Relaxed structures from a DFT study of the reaction Ru(EtCp)2 → C14H17Ru* + H* (dissociative adsorption) on bare Ir(111)

They can include metastable forms and reference structures, such as a clean host or a free molecule. Learned potentials proposed many of the starting structures, and made any amorphous part.

A slab (C14H18Ir64Ru), relaxed in r2SCAN+rVV10 with the first 32 atoms held:
97
Lattice="10.8437 0 0 -5.4218 9.3909 0 0 0 27.5" pbc="T T F"
Ir 0 1.565 6
Ir 2.711 1.565 6
Ir 5.422 1.565 6
Ir 8.133 1.565 6
Ir -1.355 3.913 6
Ir 1.355 3.913 6
Ir 4.066 3.913 6
Ir 6.777 3.913 6
Ir -2.711 6.261 6
Ir 0 6.261 6
Ir 2.711 6.261 6
Ir 5.422 6.261 6
Ir -4.066 8.608 6
Ir -1.355 8.608 6
Ir 1.355 8.608 6
Ir 4.066 8.608 6
Ir 1.355 0.783 8.213
Ir 4.066 0.783 8.213
Ir 6.777 0.783 8.213
Ir 9.488 0.783 8.213
Ir 0 3.13 8.213
Ir 2.711 3.13 8.213
Ir 5.422 3.13 8.213
Ir 8.133 3.13 8.213
Ir -1.356 5.478 8.213
Ir 1.355 5.478 8.213
Ir 4.066 5.478 8.213
Ir 6.777 5.478 8.213
Ir -2.711 7.826 8.213
Ir 0 7.826 8.213
Ir 2.711 7.826 8.213
Ir 5.422 7.826 8.213
Ir 5.421 0.003 10.386
Ir 8.133 0.001 10.391
Ir 1.353 2.347 10.392
Ir 4.06 2.347 10.396
Ir 6.774 2.352 10.386
Ir 9.483 2.35 10.386
Ir -0.003 4.698 10.39
Ir 2.708 4.698 10.392
Ir 5.419 4.697 10.388
Ir 8.127 4.698 10.386
Ir -1.36 7.044 10.388
Ir 1.354 7.044 10.392
Ir 4.067 7.046 10.393
Ir -4.069 7.052 10.413
Ir -5.414 9.389 10.409
Ir -2.715 9.386 10.403
Ir -0.018 1.587 12.554
Ir 2.716 1.584 12.562
Ir 5.425 1.564 12.569
Ir 8.129 1.567 12.569
Ir -1.359 3.914 12.57
Ir 1.353 3.918 12.571
Ir 4.07 3.916 12.571
Ir 6.777 3.912 12.57
Ir -2.697 6.245 12.564
Ir 5.412 6.246 12.567
Ir 0.002 6.259 12.572
Ir 2.71 6.26 12.574
Ir -4.07 8.613 12.636
Ir -1.328 8.597 12.554
Ir 1.355 8.61 12.57
Ir 4.047 8.606 12.564
H -3.459 7.797 14.883
C -3.974 8.756 14.962
H 3.185 0.816 15.082
C 2.14 0.616 15.282
H 1.075 3.528 15.306
H 4.768 8.115 15.482
C 5.532 8.878 15.527
H 3.506 3.124 15.568
H -1.211 7.646 15.767
C 1.205 1.513 15.877
C -0.034 0.807 16.024
H -0.347 6.139 16.041
C 1.432 2.956 16.181
H 9.904 1.229 16.435
C 2.885 3.32 16.447
C -0.818 6.986 16.545
H 2.977 4.384 16.674
H -2.636 5.89 16.931
H 0.792 3.252 17.018
H -0.037 7.531 17.08
Ru -3.887 9.109 17.145
H 3.287 2.746 17.286
C -1.923 6.511 17.482
C -2.678 7.606 18.171
H -1.49 5.859 18.253
H -1.215 9.298 18.279
H 6.163 6.665 18.516
C -2.197 8.912 18.505
C -4.038 7.526 18.624
C 2.17 0.244 19.145
C -4.391 8.772 19.225
H 2.226 1.258 19.512
H 5.496 9.022 19.659

A slab (C14H18Ir64Ru), relaxed in r2SCAN+rVV10 with the first 32 atoms held:
97
Lattice="10.8437 0 0 -5.4218 9.3909 0 0 0 27.5" pbc="T T F"
Ir 0 1.565 6
Ir 2.711 1.565 6
Ir 5.422 1.565 6
Ir 8.133 1.565 6
Ir -1.355 3.913 6
Ir 1.355 3.913 6
Ir 4.066 3.913 6
Ir 6.777 3.913 6
Ir -2.711 6.261 6
Ir 0 6.261 6
Ir 2.711 6.261 6
Ir 5.422 6.261 6
Ir -4.066 8.608 6
Ir -1.355 8.608 6
Ir 1.355 8.608 6
Ir 4.066 8.608 6
Ir 1.355 0.783 8.213
Ir 4.066 0.783 8.213
Ir 6.777 0.783 8.213
Ir 9.488 0.783 8.213
Ir 0 3.13 8.213
Ir 2.711 3.13 8.213
Ir 5.422 3.13 8.213
Ir 8.133 3.13 8.213
Ir -1.356 5.478 8.213
Ir 1.355 5.478 8.213
Ir 4.066 5.478 8.213
Ir 6.777 5.478 8.213
Ir -2.711 7.826 8.213
Ir 0 7.826 8.213
Ir 2.711 7.826 8.213
Ir 5.422 7.826 8.213
Ir 5.421 0.003 10.386
Ir 8.133 0.001 10.392
Ir 1.353 2.347 10.391
Ir 4.061 2.347 10.395
Ir 6.774 2.351 10.387
Ir 9.483 2.35 10.386
Ir -0.003 4.698 10.391
Ir 2.708 4.698 10.392
Ir 5.419 4.697 10.387
Ir 8.128 4.697 10.386
Ir -1.36 7.045 10.388
Ir 1.353 7.044 10.393
Ir 4.067 7.046 10.392
Ir -4.069 7.052 10.412
Ir -5.415 9.389 10.409
Ir -2.716 9.386 10.404
Ir -0.017 1.587 12.555
Ir 2.717 1.585 12.561
Ir 5.424 1.564 12.569
Ir 8.129 1.568 12.569
Ir -1.358 3.914 12.571
Ir 1.354 3.917 12.572
Ir 4.069 3.915 12.571
Ir 6.777 3.912 12.57
Ir -2.697 6.245 12.564
Ir 5.412 6.244 12.564
Ir 0.002 6.259 12.572
Ir 2.71 6.26 12.573
Ir -4.071 8.613 12.636
Ir -1.331 8.599 12.557
Ir 1.354 8.61 12.57
Ir 4.046 8.607 12.563
H -3.492 7.76 14.879
C -4.026 8.709 14.958
H 3.092 0.813 15.142
C 2.052 0.571 15.326
H 1.253 3.45 15.302
H 4.712 8.019 15.403
C 5.46 8.795 15.483
H -1.301 7.702 15.812
C 1.083 1.441 15.902
C -0.149 0.713 15.995
H -0.444 6.178 15.984
C 1.311 2.875 16.243
H 9.766 1.103 16.382
C -0.915 6.988 16.544
H 2.34 2.996 16.595
H -0.688 3.475 16.828
H -2.722 5.847 16.846
H -0.137 7.492 17.121
Ru -4.018 9.02 17.149
C 0.321 3.447 17.245
C -2.028 6.453 17.439
H 0.594 4.468 17.513
H 0.295 2.845 18.158
H -1.6 5.772 18.186
C -2.812 7.507 18.158
H 6.038 6.525 18.432
H -1.375 9.212 18.36
C -2.358 8.808 18.545
C -4.18 7.392 18.58
C 1.985 0.103 19.184
C -4.564 8.612 19.211
H 2.021 1.102 19.59
H 5.312 8.832 19.636

A slab (C14H18Ir64Ru), relaxed in r2SCAN+rVV10 with the first 32 atoms held:
97
Lattice="10.8437 0 0 -5.4218 9.3909 0 0 0 27.5" pbc="T T F"
Ir 0 1.565 6
Ir 2.711 1.565 6
Ir 5.422 1.565 6
Ir 8.133 1.565 6
Ir -1.355 3.913 6
Ir 1.355 3.913 6
Ir 4.066 3.913 6
Ir 6.777 3.913 6
Ir -2.711 6.261 6
Ir 0 6.261 6
Ir 2.711 6.261 6
Ir 5.422 6.261 6
Ir -4.066 8.608 6
Ir -1.355 8.608 6
Ir 1.355 8.608 6
Ir 4.066 8.608 6
Ir 1.355 0.783 8.213
Ir 4.066 0.783 8.213
Ir 6.777 0.783 8.213
Ir 9.488 0.783 8.213
Ir 0 3.13 8.213
Ir 2.711 3.13 8.213
Ir 5.422 3.13 8.213
Ir 8.133 3.13 8.213
Ir -1.356 5.478 8.213
Ir 1.355 5.478 8.213
Ir 4.066 5.478 8.213
Ir 6.777 5.478 8.213
Ir -2.711 7.826 8.213
Ir 0 7.826 8.213
Ir 2.711 7.826 8.213
Ir 5.422 7.826 8.213
Ir 0.007 -0.001 10.406
Ir 5.42 0.003 10.387
Ir 8.133 0.001 10.393
Ir 1.353 2.347 10.39
Ir 4.062 2.347 10.393
Ir 6.773 2.351 10.386
Ir 9.482 2.351 10.387
Ir -0.003 4.698 10.391
Ir 2.708 4.698 10.392
Ir 5.419 4.696 10.387
Ir 8.128 4.698 10.387
Ir -1.36 7.045 10.39
Ir 1.353 7.044 10.393
Ir 4.067 7.046 10.391
Ir -4.069 7.051 10.411
Ir -2.717 9.385 10.407
Ir -0.015 1.587 12.553
Ir 2.719 1.582 12.56
Ir 5.424 1.565 12.57
Ir 8.129 1.568 12.568
Ir -1.358 3.914 12.572
Ir 1.356 3.917 12.57
Ir 4.069 3.914 12.571
Ir 6.778 3.911 12.571
Ir -2.697 6.245 12.566
Ir 5.413 6.242 12.562
Ir 0.002 6.259 12.572
Ir 2.71 6.259 12.572
Ir -4.068 8.612 12.634
Ir -1.333 8.6 12.56
Ir 1.354 8.61 12.57
Ir 4.045 8.606 12.561
H -3.524 7.739 14.932
C -4.074 8.679 14.973
H 1.341 3.379 15.187
H 4.631 7.982 15.249
H 3.012 0.793 15.27
C 1.964 0.547 15.384
C 5.367 8.765 15.372
C -0.291 0.695 15.837
C 0.942 1.426 15.845
H 6.462 5.851 16.048
H 9.59 1.09 16.121
C 1.124 2.877 16.148
H -0.945 3.502 16.109
H 7.422 4.414 16.371
H 2.023 3.015 16.757
C -0.086 3.541 16.785
C 6.926 5.263 16.843
H 0.12 4.593 16.988
H -2.086 6.392 17
Ru -4.29 9.012 17.149
H 6.128 4.872 17.478
C -2.92 6.093 17.643
H -0.362 3.055 17.725
C -3.492 7.324 18.278
H -2.48 5.472 18.434
H -1.702 8.66 18.433
H 5.178 6.849 18.539
C -2.758 8.514 18.603
C 5.991 7.547 18.664
C 1.762 0.073 19.173
C -4.96 8.865 19.205
H 2.014 1.063 19.521
H 4.983 9.325 19.581

A slab (C14H18Ir64Ru), relaxed in r2SCAN+rVV10 with the first 32 atoms held:
97
Lattice="10.8437 0 0 -5.4218 9.3909 0 0 0 27.5" pbc="T T F"
Ir 0 1.565 6
Ir 2.711 1.565 6
Ir 5.422 1.565 6
Ir 8.133 1.565 6
Ir -1.356 3.913 6
Ir 1.356 3.913 6
Ir 4.066 3.913 6
Ir 6.777 3.913 6
Ir -2.711 6.261 6
Ir 0 6.261 6
Ir 2.711 6.261 6
Ir 5.422 6.261 6
Ir -4.066 8.608 6
Ir -1.356 8.608 6
Ir 1.356 8.608 6
Ir 4.066 8.608 6
Ir 1.356 0.783 8.214
Ir 4.066 0.783 8.214
Ir 6.777 0.783 8.214
Ir 9.488 0.783 8.214
Ir 0 3.13 8.214
Ir 2.711 3.13 8.214
Ir 5.422 3.13 8.214
Ir 8.133 3.13 8.214
Ir -1.356 5.478 8.214
Ir 1.356 5.478 8.214
Ir 4.066 5.478 8.214
Ir 6.777 5.478 8.214
Ir -2.711 7.826 8.214
Ir 0 7.826 8.214
Ir 2.711 7.826 8.214
Ir 5.422 7.826 8.214
Ir 2.709 0.002 10.392
Ir 5.424 0.004 10.392
Ir 8.13 0.01 10.408
Ir 10.837 0.004 10.391
Ir 1.349 2.349 10.392
Ir 4.068 2.349 10.392
Ir 6.783 2.342 10.411
Ir 9.475 2.344 10.412
Ir -0.004 4.693 10.393
Ir 2.708 4.697 10.391
Ir 5.421 4.693 10.393
Ir 8.131 4.692 10.392
Ir -4.068 7.045 10.391
Ir -1.357 7.045 10.392
Ir 1.355 7.047 10.39
Ir 4.062 7.046 10.388
Ir 0.023 1.565 12.56
Ir 2.714 1.567 12.573
Ir 5.404 1.562 12.566
Ir -1.348 3.934 12.568
Ir 1.359 3.914 12.573
Ir 4.066 3.913 12.574
Ir 6.771 3.932 12.564
Ir -2.711 6.264 12.571
Ir 0.001 6.26 12.572
Ir 2.712 6.258 12.571
Ir 5.422 6.261 12.57
Ir -4.063 8.607 12.571
Ir -1.358 8.607 12.573
Ir 1.343 8.595 12.569
Ir 4.079 8.591 12.558
Ir 8.135 1.57 12.688
H 7.534 0.493 14.757
C 8.24 1.623 14.755
H 2.827 6.577 15.124
H 10.22 0.618 15.17
H 0.497 7.783 15.345
H 6.493 2.897 15.408
C 9.418 1.243 15.54
C 7.447 2.458 15.666
H 5.09 5.999 15.91
H 4.869 7.744 15.979
C 3.043 6.609 16.203
C 0.907 8.084 16.302
C 4.537 6.797 16.411
Ru 7.641 0.464 16.525
H 1.087 2.684 16.505
H 2.729 5.629 16.588
C 9.357 1.834 16.824
C 2.172 7.653 16.821
C 8.134 2.58 16.895
H 4.773 0.092 17.079
C 0.304 8.994 17.211
C 0.664 2.864 17.496
H 0.222 3.863 17.489
H 4.808 6.786 17.47
H 0.072 0.812 17.835
C -0.389 1.803 17.834
H 7.794 3.139 17.755
C 2.347 8.326 18.074
H 1.475 2.853 18.226
C 1.198 9.148 18.314
H 3.198 8.226 18.73
H -0.796 1.974 18.834
H 6.46 0.386 19.177

A slab (C14H18Ir64Ru), relaxed in r2SCAN+rVV10 with the first 32 atoms held:
97
Lattice="10.8437 0 0 -5.4218 9.3909 0 0 0 27.5" pbc="T T F"
Ir 0 1.565 6
Ir 2.711 1.565 6
Ir 5.422 1.565 6
Ir 8.133 1.565 6
Ir -1.355 3.913 6
Ir 1.355 3.913 6
Ir 4.066 3.913 6
Ir 6.777 3.913 6
Ir -2.711 6.261 6
Ir 0 6.261 6
Ir 2.711 6.261 6
Ir 5.422 6.261 6
Ir -4.066 8.608 6
Ir -1.355 8.608 6
Ir 1.355 8.608 6
Ir 4.066 8.608 6
Ir 1.355 0.783 8.213
Ir 4.066 0.783 8.213
Ir 6.777 0.783 8.213
Ir 9.488 0.783 8.213
Ir 0 3.13 8.213
Ir 2.711 3.13 8.213
Ir 5.422 3.13 8.213
Ir 8.133 3.13 8.213
Ir -1.356 5.478 8.213
Ir 1.355 5.478 8.213
Ir 4.066 5.478 8.213
Ir 6.777 5.478 8.213
Ir -2.711 7.826 8.213
Ir 0 7.826 8.213
Ir 2.711 7.826 8.213
Ir 5.422 7.826 8.213
Ir 0.007 0.005 10.405
Ir 2.706 0.002 10.396
Ir 5.421 0.006 10.379
Ir 8.133 0.001 10.385
Ir -1.357 2.354 10.379
Ir 1.354 2.358 10.411
Ir 4.053 2.357 10.402
Ir 6.772 2.356 10.38
Ir 0.011 4.691 10.405
Ir 2.698 4.692 10.418
Ir 5.41 4.699 10.391
Ir 8.129 4.697 10.382
Ir -1.358 7.039 10.381
Ir 1.36 7.036 10.388
Ir 4.064 7.041 10.393
Ir 6.766 7.051 10.409
Ir -1.327 8.593 12.541
Ir -0.031 1.583 12.554
Ir 2.717 1.572 12.569
Ir 5.433 1.56 12.562
Ir 8.125 1.568 12.564
Ir -1.376 3.913 12.558
Ir 4.078 3.881 12.596
Ir 6.79 3.906 12.568
Ir -2.699 6.251 12.56
Ir -0.006 6.276 12.557
Ir 2.686 6.296 12.588
Ir 5.445 6.269 12.594
Ir -4.069 8.609 12.611
Ir 1.355 8.616 12.565
Ir 4.051 8.628 12.563
Ir 1.335 3.914 12.724
H 4.082 5.476 13.605
C 1.201 4.118 14.831
H 3.486 0.71 14.955
H -3.452 7.839 14.976
C -3.833 8.854 15.031
C 2.417 0.662 15.123
H 0.139 4.033 15.085
H 1.5 5.146 15.057
H 3.081 3.258 15.501
C -5.138 9.211 15.545
C 1.601 1.74 15.601
H 4.857 8.546 15.602
C 2.011 3.171 15.717
C 0.289 1.213 15.835
H -1.068 7.942 15.836
H -0.562 1.786 16.171
H 0.57 7.583 16.363
C -0.461 7.68 16.706
H 1.864 3.497 16.756
Ru 1.756 0.16 17.119
H -0.788 6.698 17.055
H 5.237 0.302 17.427
C -0.571 8.738 17.799
H -2.934 6.949 18.183
C -1.957 8.963 18.322
C -2.997 7.986 18.476
H 0.075 8.457 18.641
C 2.939 0.815 18.809
H 3.474 1.753 18.827
C -4.147 8.619 19.035
C 1.592 0.608 19.238
H 5.755 8.143 19.257
H 0.933 1.356 19.649

A slab (C14H18Ir64Ru), relaxed in r2SCAN+rVV10 with the first 32 atoms held:
97
Lattice="10.8437 0 0 -5.4218 9.3909 0 0 0 27.5" pbc="T T F"
Ir 0 1.565 6
Ir 2.711 1.565 6
Ir 5.422 1.565 6
Ir 8.133 1.565 6
Ir -1.355 3.913 6
Ir 1.355 3.913 6
Ir 4.066 3.913 6
Ir 6.777 3.913 6
Ir -2.711 6.261 6
Ir 0 6.261 6
Ir 2.711 6.261 6
Ir 5.422 6.261 6
Ir -4.066 8.608 6
Ir -1.355 8.608 6
Ir 1.355 8.608 6
Ir 4.066 8.608 6
Ir 1.355 0.783 8.213
Ir 4.066 0.783 8.213
Ir 6.777 0.783 8.213
Ir 9.488 0.783 8.213
Ir 0 3.13 8.213
Ir 2.711 3.13 8.213
Ir 5.422 3.13 8.213
Ir 8.133 3.13 8.213
Ir -1.356 5.478 8.213
Ir 1.355 5.478 8.213
Ir 4.066 5.478 8.213
Ir 6.777 5.478 8.213
Ir -2.711 7.826 8.213
Ir 0 7.826 8.213
Ir 2.711 7.826 8.213
Ir 5.422 7.826 8.213
Ir 0.009 0.005 10.404
Ir 2.711 0.003 10.395
Ir 5.42 0.007 10.376
Ir 8.134 0.002 10.384
Ir -1.355 2.354 10.377
Ir 1.361 2.356 10.425
Ir 4.049 2.355 10.411
Ir 6.771 2.356 10.379
Ir 0.01 4.689 10.403
Ir 2.697 4.69 10.419
Ir 5.407 4.699 10.394
Ir 8.127 4.697 10.38
Ir -1.359 7.038 10.378
Ir 1.36 7.036 10.385
Ir 4.063 7.041 10.394
Ir 6.765 7.052 10.408
Ir -1.318 8.586 12.535
Ir -0.045 1.586 12.551
Ir 2.707 1.565 12.606
Ir 5.439 1.56 12.56
Ir 8.122 1.569 12.563
Ir -1.38 3.914 12.556
Ir 4.078 3.886 12.596
Ir 6.789 3.907 12.568
Ir -2.701 6.251 12.56
Ir -0.008 6.279 12.553
Ir 2.686 6.298 12.588
Ir 5.444 6.269 12.595
Ir -4.08 8.607 12.603
Ir 1.357 8.615 12.562
Ir 4.052 8.631 12.566
Ir 1.329 3.927 12.723
H 4.081 5.479 13.607
H 3.502 0.967 14.713
C 1.163 4.192 14.823
H -3.318 8.038 14.794
C 2.426 0.896 14.901
C -3.751 9.029 14.941
H 1.392 5.243 15.025
H 0.109 4.039 15.078
H 3.092 3.459 15.502
C 1.683 1.881 15.643
H 5.551 0.596 15.746
C 2.031 3.323 15.735
H 1.453 8.836 15.726
C -4.937 9.281 15.717
H 5.123 8.562 15.9
C 0.484 1.259 16.101
H -0.617 7.584 16.143
C 0.689 9.283 16.367
H -0.303 1.756 16.648
H 1.875 3.662 16.768
Ru 2.246 0.225 16.979
C -0.216 8.207 16.951
H 6.618 0.461 17.151
H 0.38 7.533 17.579
C -1.354 8.728 17.776
H -2.67 6.926 17.965
H 4.586 1.484 18.163
C -2.487 7.962 18.212
C 3.909 0.658 18.315
C -3.336 8.801 18.991
C 2.688 0.706 19.053
H -4.268 8.511 19.452
H 2.293 1.565 19.572

A slab (C14H18Ir64Ru), relaxed in r2SCAN+rVV10 with the first 32 atoms held:
97
Lattice="10.8437 0 0 -5.4218 9.3909 0 0 0 27.5" pbc="T T F"
Ir 0 1.565 6
Ir 2.711 1.565 6
Ir 5.422 1.565 6
Ir 8.133 1.565 6
Ir -1.355 3.913 6
Ir 1.355 3.913 6
Ir 4.066 3.913 6
Ir 6.777 3.913 6
Ir -2.711 6.261 6
Ir 0 6.261 6
Ir 2.711 6.261 6
Ir 5.422 6.261 6
Ir -4.066 8.608 6
Ir -1.355 8.608 6
Ir 1.355 8.608 6
Ir 4.066 8.608 6
Ir 1.355 0.783 8.213
Ir 4.066 0.783 8.213
Ir 6.777 0.783 8.213
Ir 9.488 0.783 8.213
Ir 0 3.13 8.213
Ir 2.711 3.13 8.213
Ir 5.422 3.13 8.213
Ir 8.133 3.13 8.213
Ir -1.356 5.478 8.213
Ir 1.355 5.478 8.213
Ir 4.066 5.478 8.213
Ir 6.777 5.478 8.213
Ir -2.711 7.826 8.213
Ir 0 7.826 8.213
Ir 2.711 7.826 8.213
Ir 5.422 7.826 8.213
Ir 0.002 0.01 10.389
Ir 2.709 0.011 10.4
Ir 5.415 0.007 10.38
Ir 8.131 0.002 10.383
Ir -1.35 2.353 10.38
Ir 1.37 2.353 10.446
Ir 4.05 2.355 10.413
Ir 6.77 2.354 10.381
Ir 0.01 4.687 10.404
Ir 2.697 4.686 10.418
Ir 5.406 4.696 10.395
Ir 8.129 4.694 10.382
Ir -1.359 7.041 10.381
Ir 1.359 7.036 10.382
Ir 4.061 7.04 10.392
Ir 6.765 7.046 10.389
Ir -0.015 6.283 12.549
Ir -1.334 8.59 12.545
Ir -0.034 1.566 12.563
Ir 5.443 1.561 12.558
Ir 8.127 1.567 12.559
Ir -1.379 3.911 12.557
Ir 4.079 3.892 12.592
Ir 6.791 3.909 12.569
Ir -2.71 6.26 12.561
Ir 2.689 6.301 12.583
Ir 5.451 6.275 12.595
Ir -4.088 8.591 12.553
Ir 1.357 8.612 12.558
Ir 4.062 8.632 12.569
Ir 2.699 1.547 12.681
Ir 1.323 3.939 12.705
H 4.084 5.5 13.597
H 3.615 1.282 14.55
C 1.126 4.271 14.792
C 2.534 1.189 14.894
H 1.099 5.354 14.948
H -3.09 8.321 15.002
H 0.15 3.878 15.096
H 3.212 3.901 15.284
H 0.909 9.376 15.317
H 6.319 1.732 15.43
C -3.339 9.291 15.414
H 8.623 0.853 15.632
C 2.216 3.669 15.679
C 2.047 2.203 15.818
C 6.496 0.818 16.011
C 1.261 0.142 16.542
C 7.948 0.798 16.491
H 2.15 4.123 16.677
C 1.24 1.547 16.788
Ru 3.315 0.83 16.928
H 2.745 9.269 17.038
C 5.512 0.733 17.126
H 8.157 1.646 17.147
H -4.675 8.779 17.118
H -0.311 7.931 17.264
H 0.708 2.042 17.587
C -0.492 8.925 17.645
H 5.251 2.868 17.744
C 4.997 1.829 17.893
C -1.357 9.275 18.727
C 4.111 1.307 18.884
H -1.939 8.59 19.324
H 3.572 1.881 19.623

A slab (C14H18Ir64Ru), relaxed in r2SCAN+rVV10 with the first 32 atoms held:
97
Lattice="10.8437 0 0 -5.4218 9.3909 0 0 0 27.5" pbc="T T F"
Ir 0 1.565 6
Ir 2.711 1.565 6
Ir 5.422 1.565 6
Ir 8.133 1.565 6
Ir -1.356 3.913 6
Ir 1.356 3.913 6
Ir 4.066 3.913 6
Ir 6.777 3.913 6
Ir -2.711 6.261 6
Ir 0 6.261 6
Ir 2.711 6.261 6
Ir 5.422 6.261 6
Ir -4.066 8.608 6
Ir -1.356 8.608 6
Ir 1.356 8.608 6
Ir 4.066 8.608 6
Ir 1.356 0.783 8.214
Ir 4.066 0.783 8.214
Ir 6.777 0.783 8.214
Ir 9.488 0.783 8.214
Ir 0 3.13 8.214
Ir 2.711 3.13 8.214
Ir 5.422 3.13 8.214
Ir 8.133 3.13 8.214
Ir -1.356 5.478 8.214
Ir 1.356 5.478 8.214
Ir 4.066 5.478 8.214
Ir 6.777 5.478 8.214
Ir -2.711 7.826 8.214
Ir 0 7.826 8.214
Ir 2.711 7.826 8.214
Ir 5.422 7.826 8.214
Ir 0.002 0.013 10.4
Ir 2.706 0.016 10.41
Ir 5.413 0.006 10.384
Ir 8.133 0 10.395
Ir 4.049 2.345 10.405
Ir -1.344 2.35 10.397
Ir 1.367 2.352 10.431
Ir 6.77 2.35 10.386
Ir -2.707 4.695 10.388
Ir 0.005 4.691 10.397
Ir 2.702 4.686 10.396
Ir 5.41 4.69 10.388
Ir -1.356 7.045 10.392
Ir 1.353 7.041 10.387
Ir 4.06 7.044 10.398
Ir -4.067 7.051 10.392
Ir -0.009 1.566 12.58
Ir 5.444 1.561 12.557
Ir 8.127 1.575 12.561
Ir -1.372 3.92 12.565
Ir 1.349 3.939 12.64
Ir 4.08 3.929 12.56
Ir 6.779 3.916 12.567
Ir 5.429 6.248 12.558
Ir -2.71 6.257 12.567
Ir -0.008 6.275 12.567
Ir 2.71 6.27 12.561
Ir -4.068 8.595 12.564
Ir -1.345 8.598 12.561
Ir 1.351 8.608 12.562
Ir 4.061 8.604 12.584
Ir 2.734 1.555 12.708
H 1.288 4.043 14.223
C 2.994 1.606 14.813
H 4.063 1.746 15.001
H 2.491 2.514 15.152
H 3.609 7.755 15.323
C 4.374 8.519 15.347
H -2.384 8.886 15.299
H 8.617 1.041 15.433
H 6.281 7.327 15.391
C 5.794 8.291 15.427
C 1.035 0.17 15.545
C 9.576 0.545 15.464
C 0.013 1.183 15.544
C 2.515 0.405 15.615
H 0.179 2.247 15.63
H 2.8 0.579 16.661
Ru 5.135 9.242 17.27
H -2.987 7.311 17.357
H -2.423 5.965 18.354
H 5.946 6.035 18.417
C -2.934 6.928 18.378
H 3.618 7.318 18.832
C 4.294 8.152 18.948
H 8.337 0.527 19.035
C 6.515 6.785 18.974
H -2.318 7.615 18.961
C 5.723 8.055 19.001
C 0.805 0 19.137
C 9.343 0.137 19.052
H 1.846 0.28 19.197
C -0.302 0.904 19.169
H -0.241 1.978 19.254
H 6.596 6.405 20.001
